Relaxed crystal structures

K2AgCrCl6 (P-3m1), relaxed in r2SCAN+U+rVV10:
{"group": "P-3m1", "cell": {"a": 6.835, "c": 6.496}, "sites": [["K", "2d", "1/3", "2/3", 0.3132], ["Ag", "1a", 0, 0, 0], ["Cr", "1b", 0, 0, 0.5], ["Cl", "6i", 0.1637, 0.8363, 0.7095]]}

Cs2LiCrCl6 (P-3m1), relaxed in r2SCAN+U+rVV10:
{"group": "P-3m1", "cell": {"a": 7.112, "c": 5.979}, "sites": [["Cs", "2d", "1/3", "2/3", 0.2428], ["Li", "1a", 0, 0, 0], ["Cr", "1b", 0, 0, 0.5], ["Cl", "6i", 0.1557, 0.8443, 0.7314]]}

Rb2MgCrCl6 (P4/mmm), relaxed in r2SCAN+U+rVV10:
{"group": "P4/mmm", "cell": {"a": 4.998, "c": 9.82}, "sites": [["Rb", "2h", 0.5, 0.5, 0.2448], ["Cr", "1a", 0, 0, 0], ["Mg", "1b", 0, 0, 0.5], ["Cl", "2f", 0, 0.5, 0], ["Cl", "2e", 0, 0.5, 0.5], ["Cl", "2g", 0, 0, 0.247]]}

Cs2CrGeCl6 (I4/mmm), relaxed in r2SCAN+U+rVV10:
{"group": "I4/mmm", "cell": {"a": 7.183, "c": 10.602}, "sites": [["Cs", "4d", 0, 0.5, 0.25], ["Ge", "2b", 0, 0, 0.5], ["Cr", "2a", 0, 0, 0], ["Cl", "4e", 0, 0, 0.2542], ["Cl", "8h", 0.239, 0.239, 0]]}

Rb2CrSnCl6 (I4/m), relaxed in r2SCAN+U+rVV10:
{"group": "I4/m", "cell": {"a": 7.117, "c": 11.117}, "sites": [["Rb", "4d", 0, 0.5, 0.25], ["Sn", "2b", 0, 0, 0.5], ["Cr", "2a", 0, 0, 0], ["Cl", "4e", 0, 0, 0.2495], ["Cl", "8h", 0.1651, 0.2947, 0]]}

Cs2MnCrCl6 (I4/mmm), relaxed in r2SCAN+U+rVV10:
{"group": "I4/mmm", "cell": {"a": 7.101, "c": 10.477}, "sites": [["Cs", "4d", 0, 0.5, 0.25], ["Mn", "2b", 0, 0, 0.5], ["Cr", "2a", 0, 0, 0], ["Cl", "4e", 0, 0, 0.2677], ["Cl", "8h", 0.2408, 0.2408, 0]]}

Rb2CrVCl6 (I4/m), relaxed in r2SCAN+U+rVV10:
{"group": "I4/m", "cell": {"a": 6.81, "c": 10.652}, "sites": [["Rb", "4d", 0, 0.5, 0.25], ["V", "2b", 0, 0, 0.5], ["Cr", "2a", 0, 0, 0], ["Cl", "4e", 0, 0, 0.2655], ["Cl", "8h", 0.1936, 0.2951, 0]]}

Cs2CrSnCl6 (C2/c), relaxed in r2SCAN+U+rVV10:
{"group": "C2/c", "cell": {"a": 12.882, "b": 7.529, "c": 12.887, "beta": 107.78}, "sites": [["Cs", "8f", 0.3752, 0.2516, 0.3746], ["Cr", "4c", 0.25, 0.25, 0], ["Sn", "4e", 0, 0.2503, 0.25], ["Cl", "8f", 0.3784, 0.9954, 0.1282], ["Cl", "8f", 0.3594, 0.4758, 0.1101], ["Cl", "8f", 0.1334, 0.25, 0.1162]]}
